Relaxed surfaces of BaCuP (P63/mmc)

Miller indices refer to the conventional cell with roughly a = 4.2 Å, c = 9.0 Å. A slab's termination, or an adsorbate's site, needn't be the most stable one. Unless it was free, the lattice is the bulk crystal's, which may come from another functional.

A (10-12) slab (10 Ba, 10 Cu and 10 P atoms), relaxed in r2SCAN+rVV10:
30
Lattice="4.1699 0 0 0 11.666 0 0 0 28.0891" pbc="T T F"
Ba 2.085 9.255 8.045
P 0 6.934 8.115
Cu 2.085 0.764 8.265
Ba 0 3.759 8.377
P 0 0.343 8.819
Cu 2.085 6.15 8.867
P 2.085 4.528 10.701
Cu 0 10.441 10.654
Ba 0 7.183 11.211
Ba 2.085 1.343 11.309
P 2.085 9.742 11.596
Cu 0 3.841 11.67
Cu 2.085 8.26 13.508
P 0 2.413 13.611
Ba 2.085 4.959 14.045
Ba 0 10.792 14.045
P 0 7.505 14.478
Cu 2.085 1.658 14.581
Cu 0 6.076 16.419
P 2.085 0.175 16.494
Ba 2.085 8.574 16.781
Ba 0 2.734 16.878
P 2.085 5.39 17.388
Cu 0 11.142 17.435
Cu 2.085 3.767 19.222
P 0 9.574 19.27
Ba 0 6.159 19.712
Cu 2.085 9.153 19.824
Ba 2.085 0.662 20.044
P 0 2.984 19.975

A (10-11) slab (20 Ba, 20 Cu and 20 P atoms), relaxed in r2SCAN+rVV10:
60
Lattice="8.3399 0 0 2.085 9.8474 0 0 0 32.5984" pbc="T T F"
Ba 8.346 4.411 8.086
Cu 2.088 1.517 8.61
Cu 6.219 1.552 8.588
P 4.155 1.116 9.244
P 8.327 1.394 9.272
Ba 4.183 8.325 9.344
Ba 8.363 8.476 9.523
P 2.046 5.988 9.937
P 6.309 5.999 9.939
Cu 4.176 5.538 10.936
Cu 8.344 5.52 11.082
Ba 2.163 3.037 11.29
Ba 6.177 3.033 11.291
Cu 4.154 0.311 11.485
Cu 8.355 0.385 11.481
P 4.164 9.755 12.557
P 8.343 9.771 12.582
Ba 2.103 7.214 12.94
Ba 6.24 7.209 12.944
P 4.172 4.64 13.264
P 8.341 4.604 13.263
Cu 2.088 4.177 14.373
Cu 6.253 4.174 14.375
Ba 4.165 1.591 14.603
Ba 8.344 1.606 14.589
Cu 4.165 8.897 14.876
Cu 8.344 8.9 14.872
P 2.082 8.47 16.005
P 6.257 8.477 16.003
Ba 4.17 5.872 16.307
Ba 8.34 5.877 16.292
P 2.088 3.279 16.594
P 6.253 3.272 16.595
Cu 4.166 2.848 17.727
Cu 8.345 2.852 17.722
Ba 2.081 0.296 18.009
Ba 6.26 0.311 17.996
Cu 2.082 7.572 18.225
Cu 6.257 7.575 18.223
P 4.169 7.144 19.336
P 8.338 7.109 19.334
Ba 2.067 4.534 19.658
Ba 6.27 4.54 19.655
P 4.167 1.977 20.017
P 8.346 1.994 20.041
Cu 2.07 1.516 21.118
Cu 6.271 1.59 21.114
Ba 2.007 8.712 21.309
Ba 6.333 8.715 21.307
Cu 4.166 6.228 21.517
Cu 8.334 6.21 21.662
P 6.2 5.749 22.659
P 2.124 5.761 22.661
Ba 4.146 3.273 23.075
P 2.098 0.507 23.326
Ba 8.327 3.424 23.254
P 6.269 0.785 23.355
Cu 4.205 0.35 24.01
Cu 8.337 0.384 23.988
Ba 4.164 7.338 24.513

A (11-24) slab (14 Ba, 14 Cu and 14 P atoms), relaxed in r2SCAN+rVV10:
42
Lattice="7.2226 0 0 0 12.3889 0 0 0 25.0508" pbc="T T F"
Ba 0.061 3.431 7.813
Ba 7.162 9.625 7.813
P 1.157 0.444 8.087
P 6.065 6.638 8.087
Cu 6.23 0.037 8.377
Cu 0.992 6.232 8.377
Ba 3.645 1.958 9.323
Ba 3.578 8.152 9.323
Cu 4.891 5.071 9.405
Cu 2.332 11.265 9.405
P 2.527 5.03 9.454
P 4.695 11.224 9.454
Cu 1.251 3.641 10.901
P 6.059 3.584 10.864
P 1.164 9.779 10.864
Cu 5.971 9.836 10.901
Ba 0.053 0.591 11.165
Ba 7.169 6.785 11.165
P 2.489 2.274 12.525
Cu 4.842 2.274 12.525
Ba 3.611 5.371 12.525
Cu 2.38 8.468 12.525
P 4.733 8.468 12.525
Ba 3.611 11.566 12.525
Ba 0.053 3.957 13.885
Ba 7.169 10.152 13.885
Cu 1.251 0.906 14.149
Cu 5.971 7.101 14.149
P 6.059 0.963 14.187
P 1.164 7.158 14.187
Cu 2.332 5.671 15.646
P 4.695 5.712 15.597
P 2.527 11.907 15.597
Cu 4.891 11.866 15.646
Ba 3.645 2.59 15.728
Ba 3.578 8.784 15.728
Cu 6.23 4.51 16.674
Cu 0.992 10.705 16.674
P 1.157 4.104 16.963
P 6.065 10.299 16.963
Ba 0.061 1.117 17.238
Ba 7.162 7.311 17.238

A (10-13) slab (20 Ba, 20 Cu and 20 P atoms), relaxed in r2SCAN+rVV10:
60
Lattice="8.3399 0 0 2.085 14.1881 0 0 0 27.4591" pbc="T T F"
Ba 8.342 0.29 7.981
Cu 4.171 2.665 8.422
Cu 8.341 3.186 8.491
P 2.054 2.491 8.961
P 6.288 2.485 8.961
Ba 2.104 5.905 9.11
Ba 6.232 5.89 9.113
P 6.257 9.039 9.525
P 2.083 9.09 9.521
Ba 4.223 11.372 10.047
Ba 8.287 11.371 10.046
Cu 4.163 8.149 10.077
Cu 8.346 8.136 10.073
Cu 2.14 0.539 10.385
Cu 6.201 0.538 10.385
P 2.085 13.775 11.031
P 6.255 13.886 11.205
Ba 4.169 2.956 11.543
P 8.344 6.143 11.508
P 4.165 6.172 11.532
Ba 8.341 2.914 11.589
Cu 2.084 5.289 12.359
Cu 6.256 5.292 12.357
Ba 2.082 8.64 12.602
Ba 6.257 8.635 12.613
Cu 2.085 11.963 12.589
Cu 6.255 11.997 12.635
P 4.168 11.076 13.406
P 8.342 11.078 13.41
Ba 2.085 0.2 13.73
Ba 6.255 0.2 13.73
P 6.252 3.511 14.049
P 2.087 3.512 14.053
Cu 8.34 2.592 14.824
Ba 8.338 5.953 14.846
Cu 4.17 2.625 14.87
Ba 4.173 5.949 14.857
Cu 4.171 9.299 15.1
Cu 8.339 9.296 15.102
P 2.089 8.416 15.927
Ba 2.086 11.633 15.916
Ba 6.254 11.675 15.871
P 6.251 8.446 15.952
P 8.339 0.702 16.254
P 4.17 0.814 16.428
Cu 4.115 14.049 17.074
Cu 8.394 14.051 17.075
Ba 2.032 3.217 17.412
Ba 6.308 3.218 17.413
Cu 2.092 6.439 17.382
Cu 6.248 6.453 17.386
P 4.172 5.498 17.938
P 8.338 5.549 17.934
Ba 4.151 8.684 18.349
Ba 8.363 8.699 18.346
P 4.201 12.098 18.498
P 8.307 12.103 18.498
Cu 6.254 11.403 18.968
Cu 2.084 11.924 19.037
Ba 4.168 0.111 19.478
